Relaxed surfaces of Ti3MoIr2 (Cmmm)

Miller indices refer to the conventional cell with roughly a = 4.4 Å, b = 13.2 Å, c = 3.1 Å. A slab's termination, or an adsorbate's site, needn't be the most stable one. Unless it was free, the lattice is the bulk crystal's, which may come from another functional.

A (010) slab (4 Ir, 2 Mo and 6 Ti atoms), relaxed in RPBE:
12
Lattice="3.1493 0 0 0 4.4388 0 0 0 25.8037" pbc="T T F"
Ti 0 2.219 7.385
Ir 1.575 0 7.511
Ti 0 0 9.556
Mo 1.575 2.219 9.6
Ir 1.575 0 11.815
Ti 0 2.219 11.753
Ir 1.575 2.219 13.989
Ti 0 0 14.05
Mo 1.575 0 16.203
Ti 0 2.219 16.248
Ir 1.575 2.219 18.293
Ti 0 0 18.419

A (010) slab with H added as an adsorbate (1 H, 8 Ir, 4 Mo and 12 Ti atoms), relaxed in RPBE with the first 16 atoms held:
25
Lattice="3.1493 4.4388 0 -3.1493 4.4388 0 0 0 25.8037" pbc="T T F"
Ti 0 2.219 6.135
Ti 0 6.658 6.135
Ir -1.575 4.439 6.261
Ir 1.575 4.439 6.261
Ti 0 0 8.306
Ti 0 4.439 8.306
Mo -1.575 2.219 8.35
Mo 1.575 2.219 8.35
Ti 0 2.219 10.503
Ti 0 6.658 10.503
Ir -1.575 4.439 10.565
Ir 1.575 4.439 10.565
Ir -1.575 2.219 12.739
Ir 1.575 2.219 12.739
Ti 0 0 12.8
Ti 0 4.439 12.8
Ti -0.007 2.216 14.994
Mo 1.575 4.425 14.959
Mo -1.575 4.465 14.965
Ti 0.007 6.654 14.994
Ir -1.575 2.221 17.034
Ir -1.575 6.624 17.094
Ti -3.134 4.457 17.201
Ti -0.015 4.457 17.201
H 1.575 3.394 18.33

A (010) slab with H added as an adsorbate (1 H, 8 Ir, 4 Mo and 12 Ti atoms), relaxed in RPBE with the first 16 atoms held:
25
Lattice="3.1493 4.4388 0 -3.1493 4.4388 0 0 0 25.8037" pbc="T T F"
Ti 0 2.219 6.135
Ti 0 6.658 6.135
Ir -1.575 4.439 6.261
Ir 1.575 4.439 6.261
Ti 0 0 8.306
Ti 0 4.439 8.306
Mo -1.575 2.219 8.35
Mo 1.575 2.219 8.35
Ti 0 2.219 10.503
Ti 0 6.658 10.503
Ir -1.575 4.439 10.565
Ir 1.575 4.439 10.565
Ir -1.575 2.219 12.739
Ir 1.575 2.219 12.739
Ti 0 0 12.8
Ti 0 4.439 12.8
Ti -0.021 2.219 14.99
Mo 1.575 4.398 14.965
Mo -1.575 4.48 14.965
Ti 0.021 6.658 14.99
Ir -1.575 2.219 17.031
Ir 1.575 2.219 17.131
Ti 0 0 17.203
Ti 0 4.439 17.203
H 1.575 2.219 18.783
